Relaxed structures from a DFT study of a free-standing 0.67 nm thick (010) film of NiSi (Pnma); 4 atomic layers, with 3.5 O atoms/nm² adsorbed in an ordered layer on the top face

They can include metastable forms, forms that only their symmetry keeps from distorting, and reference structures, such as a clean host or a free molecule. Many lattices were held, and may come from another functional.

A film (8 Ni, 1 O and 8 Si atoms), relaxed in PBEsol:
17
Lattice="5.1166 0 0 0 5.5713 0 0 0 20" pbc="T T F"
Si 1.513 2.367 7.547
Si 4.06 0.349 7.581
Ni 2.346 4.473 7.609
Ni 4.878 3.805 7.683
Ni 5.005 1.713 9.123
Si 0.823 5.09 9.138
Ni 2.446 1.032 9.171
Si 3.279 3.218 9.216
Si 4.032 0.41 10.729
Ni 4.925 3.795 10.715
Si 1.477 2.243 10.862
Ni 2.333 4.448 10.965
Ni 4.952 1.688 12.29
Ni 2.523 0.917 12.44
Si 0.639 5.184 12.441
Si 3.673 3.899 12.718
O 3.471 2.381 13.368

A film (8 Ni, 1 O and 8 Si atoms), relaxed in PBEsol:
17
Lattice="5.1166 0 0 0 5.5713 0 0 0 20" pbc="T T F"
Si 4.115 0.394 7.559
Si 1.608 2.427 7.631
Ni 4.968 3.839 7.596
Ni 2.413 4.523 7.775
Ni 2.508 1.072 9.199
Ni 5.105 1.703 9.161
Si 3.506 3.209 9.185
Si 0.767 5.086 9.205
Ni 2.433 4.531 10.642
Si 4.142 0.447 10.807
Si 1.506 2.398 10.799
Ni 4.957 3.884 11.057
Ni 2.586 1.129 12.211
Ni 0.019 1.663 12.377
Si 3.263 3.25 12.497
Si 1.087 5.067 12.545
O 2.277 4.246 13.495

A film (8 Ni, 1 O and 8 Si atoms), relaxed in PBEsol:
17
Lattice="5.1166 0 0 0 5.5713 0 0 0 20" pbc="T T F"
Si 1.632 2.273 7.587
Ni 2.485 4.399 7.621
Si 4.239 0.241 7.653
Ni 5.046 3.715 7.799
Ni 2.622 0.962 9.19
Ni 0.024 1.593 9.222
Si 3.4 3.151 9.229
Si 1.021 5.029 9.209
Ni 5.067 3.705 10.665
Si 4.143 0.267 10.825
Si 1.656 2.217 10.833
Ni 2.475 4.352 11.08
Ni 0.105 1.531 12.244
Ni 2.651 0.998 12.4
Si 0.781 4.978 12.521
Si 3.718 3.161 12.565
O 4.914 3.976 13.515

A film (8 Ni, 1 O and 8 Si atoms), relaxed in r2SCAN:
17
Lattice="5.1166 0 0 0 5.5713 0 0 0 20" pbc="T T F"
Si 4.24 0.233 7.646
Si 1.636 2.28 7.572
Ni 2.487 4.394 7.626
Ni 5.045 3.712 7.794
Ni 2.616 0.964 9.175
Ni 0.021 1.584 9.217
Si 3.397 3.142 9.23
Si 1.012 5.031 9.201
Ni 5.07 3.706 10.667
Si 4.137 0.256 10.826
Si 1.661 2.217 10.829
Ni 2.477 4.338 11.103
Ni 0.1 1.528 12.225
Ni 2.656 1.008 12.407
Si 0.775 4.986 12.531
Si 3.739 3.169 12.584
O 4.911 4.001 13.523
